Relaxed point defects in Ag2CdSnTe3S (Cm)

Each is one defect in a periodic cell, named by the atoms that it adds and removes. Nearby atoms may have rearranged, and its site needn't be the most stable one. Unless it was free, the lattice is the bulk crystal's, which may come from another functional.

Ge in place of one Ag atom (Ag11Cd6GeS6Sn6Te18, charge +3), loosely relaxed in r2SCAN+rVV10:
48
Lattice="4.2886 8.9203 -6.316 4.4285 8.9203 6.3143 8.7171 -8.9203 -0.0017" pbc="T T T"
S 13.004 0.254 -5.011
S 8.587 4.456 -4.797
Cd 6.594 8.904 -3.463
Sn 10.917 0.102 -3.354
Cd 10.701 4.476 -3.371
Sn 6.603 4.463 -3.333
Te 10.94 -2.117 -1.693
Te 6.454 2.233 -1.693
Te 15.166 6.561 -1.686
Te 6.489 6.694 -1.707
Te 10.858 6.697 -1.653
Te 6.525 11.083 -1.681
Te 10.942 11.132 -1.683
Te 6.484 -2.275 -1.646
Te 2.245 2.19 -1.581
Te 10.812 2.255 -1.649
Ge 8.75 -6.816 -0.124
Ag 8.696 -1.957 -0.073
Ag 13.027 2.487 -0.053
Ag 4.277 -2.507 0.006
Ag 8.607 1.931 0.026
Ag 12.998 6.357 0.033
Ag 4.344 6.489 0.034
Ag 8.632 6.945 0.018
Ag 8.722 10.962 -0.009
Ag 8.651 15.947 -0.044
Ag 4.398 2.468 0.127
Ag 13.016 11.347 0.102
Te 4.61 -0.041 1.248
Te 8.852 -4.534 1.251
Te 8.928 4.427 1.256
Te 13.181 8.847 1.256
Te 4.499 8.975 1.28
Te 8.828 13.45 1.269
S 8.76 -0.052 1.542
S 4.407 4.502 1.518
S 8.686 8.964 1.518
S 13.109 4.39 1.558
Cd 10.943 -0.154 2.909
Cd 6.609 4.434 2.898
Cd 15.265 4.568 2.93
Sn 6.7 8.832 2.945
Cd 10.862 8.886 2.922
Sn 6.767 -0.028 3.007
Sn 2.478 4.357 3.006
Sn 11.119 4.497 2.969
Te 6.563 6.681 4.641
Te 10.946 2.19 4.748

Ge in place of one Ag atom (Ag11Cd6GeS6Sn6Te18, charge +1), relaxed in r2SCAN+rVV10:
48
Lattice="4.2886 8.9203 -6.316 4.4285 8.9203 6.3143 8.7171 -8.9203 -0.0017" pbc="T T T"
S 8.615 4.44 -4.81
S 4.252 8.702 -4.617
Cd 10.791 4.426 -3.439
Sn 6.63 4.439 -3.344
Cd 6.505 8.835 -3.327
Sn 10.959 -0.047 -3.244
Te 2.234 2.326 -1.818
Te 6.426 -2.226 -1.686
Te 6.487 2.233 -1.684
Te 10.848 2.222 -1.68
Te 15.169 6.629 -1.746
Te 10.857 6.692 -1.732
Te 10.915 11.139 -1.664
Te 6.491 11.152 -1.701
Te 10.817 -2.246 -1.592
Te 6.514 6.601 -1.625
Ag 8.674 10.903 -0.051
Ag 8.597 15.854 -0.057
Ge 8.821 -7.001 -0.035
Ag 4.251 -2.489 0.028
Ag 8.573 -1.856 -0.039
Ag 8.648 1.994 0.002
Ag 4.298 2.44 0.026
Ag 13.021 2.487 -0.026
Ag 4.303 6.442 0.032
Ag 12.996 6.456 -0.029
Ag 8.708 6.946 0.006
Ag 13.089 11.345 0.022
Te 8.846 -4.428 1.181
Te 4.506 8.94 1.245
Te 8.89 13.38 1.217
Te 4.493 -0.012 1.289
Te 8.864 4.468 1.273
Te 13.242 8.886 1.291
S 4.374 4.442 1.514
S 13.064 4.474 1.481
S 8.701 8.94 1.497
S 8.724 0.04 1.555
Cd 15.274 4.625 2.795
Cd 10.933 -0.012 2.91
Sn 2.375 4.408 2.934
Cd 6.552 4.474 2.937
Sn 11.086 4.535 2.932
Sn 6.71 8.915 2.932
Cd 10.892 8.933 2.888
Sn 6.713 0.017 2.981
Te 11.01 2.311 4.63
Te 6.541 6.759 4.638

Ge in place of one Ag atom (Ag11Cd6GeS6Sn6Te18, charge +2, atomic moments summing to 0.7 μB), relaxed in r2SCAN+rVV10:
48
Lattice="4.2886 8.9203 -6.316 4.4285 8.9203 6.3143 8.7171 -8.9203 -0.0017" pbc="T T T"
S 12.984 0.052 -4.801
S 8.612 4.449 -4.795
Cd 10.763 4.454 -3.396
Cd 6.553 8.879 -3.406
Sn 10.937 0.035 -3.304
Sn 6.628 4.446 -3.33
Te 6.467 -2.255 -1.667
Te 10.9 -2.184 -1.653
Te 2.277 2.249 -1.699
Te 6.489 2.227 -1.683
Te 10.832 2.235 -1.661
Te 15.19 6.603 -1.691
Te 6.495 6.658 -1.678
Te 10.862 6.694 -1.682
Te 6.517 11.121 -1.692
Te 10.92 11.134 -1.67
Ge 8.778 -6.9 -0.081
Ag 8.657 -1.915 -0.062
Ag 4.275 -2.508 0.01
Ag 8.638 1.951 0.03
Ag 13.032 2.479 -0.05
Ag 13.003 6.391 0.005
Ag 4.334 6.474 0.045
Ag 8.66 6.933 0.005
Ag 8.697 10.943 -0.014
Ag 8.649 15.916 -0.021
Ag 4.377 2.451 0.099
Ag 13.033 11.344 0.079
Te 8.864 -4.463 1.232
Te 4.563 -0.04 1.271
Te 8.891 4.445 1.268
Te 13.212 8.859 1.27
Te 4.505 8.962 1.273
Te 8.864 13.42 1.255
S 13.09 4.419 1.52
S 4.394 4.476 1.521
S 8.698 8.944 1.5
S 8.747 -0.019 1.554
Cd 10.939 -0.084 2.921
Cd 6.581 4.453 2.925
Sn 11.104 4.512 2.948
Cd 15.267 4.573 2.87
Sn 6.715 8.871 2.939
Cd 10.876 8.906 2.904
Sn 6.746 -0.008 3.001
Sn 2.433 4.395 2.984
Te 6.559 6.719 4.643
Te 10.944 2.254 4.674
